Relaxed structures from a DFT study of SiMe2(NMe2)2 adsorbed on a free monolayer of h-BN

They can include metastable forms and reference structures, such as a clean host or a free molecule. Learned potentials proposed many of the starting structures, and made any amorphous part.

A slab (B25C6H18N27Si), relaxed in r2SCAN+rVV10 with the first atom held:
77
Lattice="12.5026 0 0 -6.2513 10.8276 0 0 0 21" pbc="T T F"
B 0 1.444 5.028
N 1.25 0.722 5.022
N 3.751 0.722 4.987
N 6.252 0.723 4.957
N 8.752 0.722 5.017
N 11.252 0.722 5.037
B 2.501 1.444 5.005
B 5.002 1.444 4.977
B 7.501 1.444 4.994
B 10.002 1.444 5.03
N 0 2.888 5.019
N 2.501 2.888 5.004
N 5.001 2.888 4.998
N 7.502 2.888 5.013
N 10.002 2.888 5.029
B -1.25 3.61 5.021
B 1.25 3.609 5.003
B 3.751 3.609 5.004
B 6.252 3.61 5.012
B 8.752 3.61 5.026
N -1.25 5.053 5.011
N 1.25 5.053 4.987
N 3.751 5.053 5.011
N 6.251 5.053 5.028
N 8.752 5.053 5.032
B -2.5 5.776 5.019
B 0 5.776 4.99
B 2.5 5.775 5
B 5.001 5.775 5.025
B 7.502 5.775 5.034
N -2.5 7.219 5.009
N 0 7.218 4.975
N 2.5 7.219 5.011
N 5.001 7.219 5.035
N 7.502 7.219 5.036
B -3.75 7.94 5.021
B -1.249 7.94 4.991
B 1.248 7.941 4.997
B 3.75 7.941 5.027
B 6.252 7.941 5.038
N -3.75 9.384 5.01
N -1.25 9.385 4.976
N 1.25 9.385 4.99
N 3.751 9.384 5.033
N 6.251 9.384 5.039
B -5.001 10.106 5.025
B -2.5 10.106 4.986
B 0.001 10.106 4.972
B 2.499 10.106 5.015
B 5.001 10.106 5.038
H 1.138 6.235 7.5
H -0.931 10.67 7.469
H -2.405 8.861 7.627
H 2.509 8.176 7.784
H 6.879 0.562 7.892
H -0.522 6.214 8.095
C 5.854 0.379 8.254
C 0.493 6.543 8.329
H 5.372 1.358 8.38
H -2.515 7.327 8.48
N 0.544 7.984 8.499
C -2.341 8.397 8.613
C 1.91 8.449 8.661
H 1.931 9.536 8.757
H 0.834 5.995 9.224
H -3.158 8.791 9.222
Si -0.706 8.755 9.439
H 2.411 8.017 9.544
N -0.42 10.451 9.487
H 7.546 0.52 10.365
C 6.483 0.318 10.575
H 6 1.287 10.757
H -1.019 7.049 11.184
C -0.737 8.105 11.194
H 0.175 10.567 11.495
H 0.239 8.172 11.68
H -1.462 8.631 11.818

A slab (B25C6H18N27Si), relaxed in r2SCAN+rVV10 with the first atom held:
77
Lattice="12.5026 0 0 -6.2513 10.8276 0 0 0 21" pbc="T T F"
B 0 1.444 5.028
N 1.249 0.722 5.018
N 3.749 0.722 5.015
N 6.249 0.722 5.048
B 2.499 1.445 5.021
B 4.998 1.444 5.029
N -0.001 2.888 5.01
N 2.499 2.889 4.992
N 5 2.888 5.018
B -1.251 3.609 5.034
B 1.25 3.608 4.997
B 3.749 3.609 4.992
B 6.249 3.609 5.033
N -1.251 5.053 5.037
N 1.25 5.053 5.007
N 3.75 5.054 4.976
N 6.25 5.053 5.027
N 8.751 5.053 5.045
B -2.502 5.775 5.04
B -0.001 5.775 5.027
B 2.5 5.776 4.997
B 4.999 5.775 5.007
B 7.5 5.775 5.035
N -2.502 7.218 5.033
N -0.001 7.219 5.035
N 2.5 7.219 5.022
N 5 7.219 5.024
N 7.5 7.219 5.029
B -3.752 7.94 5.022
B -1.252 7.94 5.035
B 1.249 7.941 5.036
B 3.75 7.941 5.031
B 6.25 7.941 5.029
N -3.752 9.384 5.005
N -1.252 9.384 5.034
N 3.75 9.384 5.049
N 6.25 9.384 5.033
B -5.002 10.107 5.018
B -2.502 10.107 5.016
B -0.001 10.106 5.046
B 5 10.106 5.046
N 8.751 0.722 5.062
N 11.251 0.722 5.051
B 7.5 1.444 5.056
B 10.001 1.444 5.056
N 7.5 2.888 5.053
N 10.001 2.888 5.052
B 8.751 3.609 5.052
N 1.249 9.384 5.05
B 2.499 10.106 5.055
H 2.689 4.357 7.484
H -3.886 10.249 7.548
H 4.53 0.431 7.739
H 0.567 3.504 7.741
H 4.424 4.257 7.813
H 0.947 0.206 8.244
C 3.453 4.567 8.233
C 2.01 0.011 8.4
H 3.492 5.656 8.377
N 2.755 1.255 8.498
C 4.182 1.006 8.605
H 4.731 1.949 8.625
H -0.222 2.169 8.568
C 0.441 3.025 8.714
H -4.137 10.206 9.298
H -0.073 3.732 9.369
H 4.455 0.431 9.507
Si 2.078 2.539 9.466
N 3.148 3.886 9.471
H 5.134 3.845 10.221
C 4.119 4.162 10.507
H 4.163 5.238 10.717
C 1.816 1.98 11.232
H 1.045 1.205 11.259
H 3.856 3.652 11.433
H 2.719 1.55 11.673
H 1.481 2.796 11.876

A slab (B25C6H18N27Si), relaxed in r2SCAN+rVV10 with the first atom held:
77
Lattice="12.5026 0 0 -6.2513 10.8276 0 0 0 21" pbc="T T F"
B 0 1.444 5.028
N 1.25 0.721 5.029
N 3.751 0.721 5.02
N 6.251 0.721 5.034
N 8.752 0.721 5.043
N 11.252 0.721 5.045
B 2.5 1.443 5.003
B 5.001 1.442 5.018
B 7.501 1.443 5.033
B 10.002 1.443 5.037
N 0 2.886 5.002
N 2.501 2.886 4.966
N 5.001 2.886 5.003
N 7.501 2.886 5.019
N 10.002 2.887 5.022
B -1.248 3.61 5.009
B 1.249 3.607 4.982
B 3.75 3.607 4.982
B 6.251 3.608 5.01
B 8.752 3.608 5.01
N -1.251 5.052 4.986
N 1.25 5.052 4.983
N 3.75 5.052 4.99
N 6.251 5.052 5.011
N 8.751 5.052 4.999
B -2.499 5.773 5.001
B -0.001 5.773 4.999
B 2.5 5.774 4.99
B 5.001 5.774 5.01
B 7.501 5.774 5.012
N -2.501 7.217 5.021
N 0 7.217 5.016
N 2.5 7.217 5.014
N 5.001 7.217 5.027
N 7.501 7.217 5.027
B -3.751 7.939 5.03
B -1.25 7.939 5.026
B 1.249 7.939 5.026
B 3.75 7.939 5.03
B 6.251 7.939 5.035
N -3.751 9.383 5.038
N -1.25 9.383 5.038
N 1.25 9.383 5.041
N 3.751 9.383 5.046
N 6.251 9.383 5.046
B -5.001 10.105 5.04
B -2.501 10.105 5.034
B 0 10.104 5.039
B 2.5 10.105 5.045
B 5.001 10.105 5.048
H 2.258 4.182 7.474
H 9.873 4.498 7.504
H 1.382 6.339 7.633
H 10.922 2.359 7.781
H 2.153 2.469 7.899
H -1.859 5.959 8.121
C 2.476 3.459 8.26
C -2.053 4.907 8.34
H 3.566 3.421 8.39
N -0.81 4.175 8.504
H 0.078 7.169 8.472
C 0.935 6.507 8.615
H -0.105 2.215 8.747
C -1.051 2.751 8.659
H -2.7 4.858 9.233
H 1.666 7.042 9.227
Si 0.466 4.901 9.443
H 10.838 2.511 9.543
N 1.818 3.838 9.491
H 1.797 1.902 10.363
C 2.118 2.933 10.578
H 3.199 2.903 10.765
C -0.087 5.242 11.198
H -0.872 6.003 11.189
H 1.63 3.253 11.497
H -0.503 4.356 11.684
H 0.727 5.62 11.821
